Relaxed structures from a DFT study of these cases:
- the reaction Co(CO)3* + CO(g) → Co(CO)4* at the added Co atom (originally bonded to 3 Co) on Co(0001) with an adatom
- the reaction Co(CO)4* → Co(CO)4(g) at the added Co atom (originally bonded to 3 Co) on Co(0001) with an adatom
- the reaction Co* + 4 CO(g) → Co(CO)4(g) at the added Co atom (originally bonded to 3 Co) on Co(0001) with an adatom
- the etch reaction Co(s) + 4 CO(g) → Co(CO)4(g) of bulk Co (P63/mmc)
- the added Co atom (originally bonded to 3 Co) carrying 3 CO on Co(0001) with an adatom
- the added Co atom (originally bonded to 3 Co) carrying 4 CO on Co(0001) with an adatom

They can include metastable forms and reference structures, such as a clean host or a free molecule. Learned potentials proposed many of the starting structures, and made any amorphous part.

A slab (4 C, 76 Co and 4 O atoms, net moment 130.3 μB), relaxed in r2SCAN+rVV10 with the first 25 atoms held:
84
Lattice="12.3167 0 0 6.1583 10.6666 0 0 0 25" pbc="T T F"
Co 0 0 6
Co 2.463 0 6
Co 4.927 0 6
Co 7.39 0 6
Co 9.853 0 6
Co 1.232 2.133 6
Co 3.695 2.133 6
Co 6.158 2.133 6
Co 8.622 2.133 6
Co 11.085 2.133 6
Co 2.463 4.267 6
Co 4.927 4.267 6
Co 7.39 4.267 6
Co 9.853 4.267 6
Co 12.317 4.267 6
Co 3.695 6.4 6
Co 6.158 6.4 6
Co 8.622 6.4 6
Co 11.085 6.4 6
Co 13.548 6.4 6
Co 4.927 8.533 6
Co 7.39 8.533 6
Co 9.853 8.533 6
Co 12.317 8.533 6
Co 14.78 8.533 6
Co 7.402 1.423 7.925
Co 12.352 1.432 7.939
Co 2.473 1.465 7.918
Co 6.171 3.536 7.938
Co 8.631 3.544 7.919
Co 3.693 3.588 7.939
Co 12.326 5.684 7.887
Co 6.17 7.828 7.941
Co 11.064 7.812 7.937
Co 16.035 7.838 7.941
Co 7.388 9.943 7.936
Co 14.791 9.945 7.917
Co 9.876 9.98 7.921
Co 4.923 1.42 7.965
Co 9.88 1.414 7.961
Co 11.083 3.552 7.967
Co 13.583 3.591 7.958
Co 4.923 5.703 7.951
Co 7.414 5.697 7.956
Co 9.837 5.657 7.982
Co 14.791 5.699 7.953
Co 8.608 7.809 7.967
Co 13.517 7.824 7.958
Co 12.298 9.933 7.99
Co 17.254 9.947 7.951
Co 2.432 0.062 9.825
Co 12.259 0.014 9.904
Co 8.612 2.111 9.891
Co 11.093 2.101 9.92
Co 1.25 2.151 9.908
Co 3.724 2.163 9.9
Co 6.174 2.155 9.892
Co 12.377 4.21 9.896
Co 4.947 4.281 9.915
Co 7.424 4.304 9.882
Co 11.208 6.285 9.906
Co 6.174 6.378 9.906
Co 13.597 6.364 9.927
Co 15.995 6.404 9.944
Co 14.715 8.496 9.907
Co 17.196 8.509 9.904
Co 9.787 8.654 9.902
Co 13.541 10.635 9.879
Co 15.989 10.633 9.913
Co 9.836 4.183 10.005
Co 2.51 4.258 9.983
Co 7.31 8.566 9.977
Co 4.959 0.072 10.093
Co 8.692 6.442 10.116
Co 12.256 8.454 10.128
C 8.586 7.881 11.549
C 11.117 9.16 11.548
C 10.447 5.617 11.558
Co 10.351 7.455 11.839
O 10.311 4.529 12.072
O 7.63 8.374 12.108
O 11.179 10.242 12.118
C 10.435 7.449 13.589
O 10.47 7.457 14.73

A slab (4 C, 76 Co and 4 O atoms, net moment 130 μB), relaxed in r2SCAN+rVV10 with the first 25 atoms held:
84
Lattice="12.3167 0 0 6.1583 10.6666 0 0 0 25" pbc="T T F"
Co 0 0 6
Co 2.463 0 6
Co 4.927 0 6
Co 7.39 0 6
Co 9.853 0 6
Co 1.232 2.133 6
Co 3.695 2.133 6
Co 6.158 2.133 6
Co 8.622 2.133 6
Co 11.085 2.133 6
Co 2.463 4.267 6
Co 4.927 4.267 6
Co 7.39 4.267 6
Co 9.853 4.267 6
Co 12.317 4.267 6
Co 3.695 6.4 6
Co 6.158 6.4 6
Co 8.622 6.4 6
Co 11.085 6.4 6
Co 13.548 6.4 6
Co 4.927 8.533 6
Co 7.39 8.533 6
Co 9.853 8.533 6
Co 12.317 8.533 6
Co 14.78 8.533 6
Co 2.436 1.421 7.946
Co 7.398 1.411 7.946
Co 9.849 1.421 7.924
Co 12.31 1.416 7.923
Co 3.708 3.531 7.933
Co 6.155 3.535 7.931
Co 7.353 5.687 7.935
Co 9.847 5.699 7.929
Co 12.318 5.67 7.925
Co 14.797 5.673 7.914
Co 16.003 7.812 7.939
Co 8.606 7.85 7.915
Co 12.315 9.947 7.935
Co 7.375 9.957 7.935
Co 17.208 9.955 7.947
Co 4.94 1.426 7.951
Co 8.641 3.575 7.957
Co 11.082 3.583 7.99
Co 13.553 3.57 7.972
Co 4.934 5.652 7.977
Co 6.145 7.798 7.963
Co 13.533 7.838 7.953
Co 11.076 7.851 7.98
Co 9.829 9.945 7.961
Co 14.759 9.94 7.951
Co 13.604 6.398 9.834
Co 0.007 0.001 9.906
Co 7.408 0.03 9.894
Co 9.837 0.026 9.914
Co 1.232 2.115 9.893
Co 3.686 2.111 9.909
Co 11.069 2.141 9.881
Co 6.168 2.153 9.927
Co 8.628 2.183 9.912
Co 2.493 4.245 9.908
Co 4.91 4.25 9.939
Co 7.367 4.239 9.888
Co 3.71 6.397 9.897
Co 8.519 6.419 9.863
Co 11.171 6.388 9.928
Co 4.944 8.554 9.908
Co 7.382 8.582 9.876
Co 14.832 8.557 9.91
Co 8.667 10.641 9.933
Co 11.08 10.663 9.887
Co 12.375 8.575 10.004
Co 12.367 4.213 10.086
Co 9.827 4.321 10.118
Co 6.075 6.407 10.133
Co 9.838 8.465 10.08
C 11.015 7.792 11.519
C 10.996 5.008 11.553
C 7.939 6.357 11.676
Co 9.791 6.401 11.863
O 11.914 4.438 12.126
O 11.945 8.346 12.081
O 6.85 6.333 12.183
C 9.837 6.431 13.611
O 9.874 6.448 14.751

A molecule (4 C, 1 Co and 4 O atoms, net moment 1 μB), relaxed in r2SCAN+rVV10:
9
pbc="F F F"
Co -0.003 0.004 0.014
C -0.386 -1.725 0.274
O -0.666 -2.828 0.366
C -0.938 0.835 1.297
O -1.465 1.388 2.146
C 1.783 -0.008 -0.095
O 2.924 0.027 -0.102
C -0.462 0.901 -1.464
O -0.788 1.407 -2.435
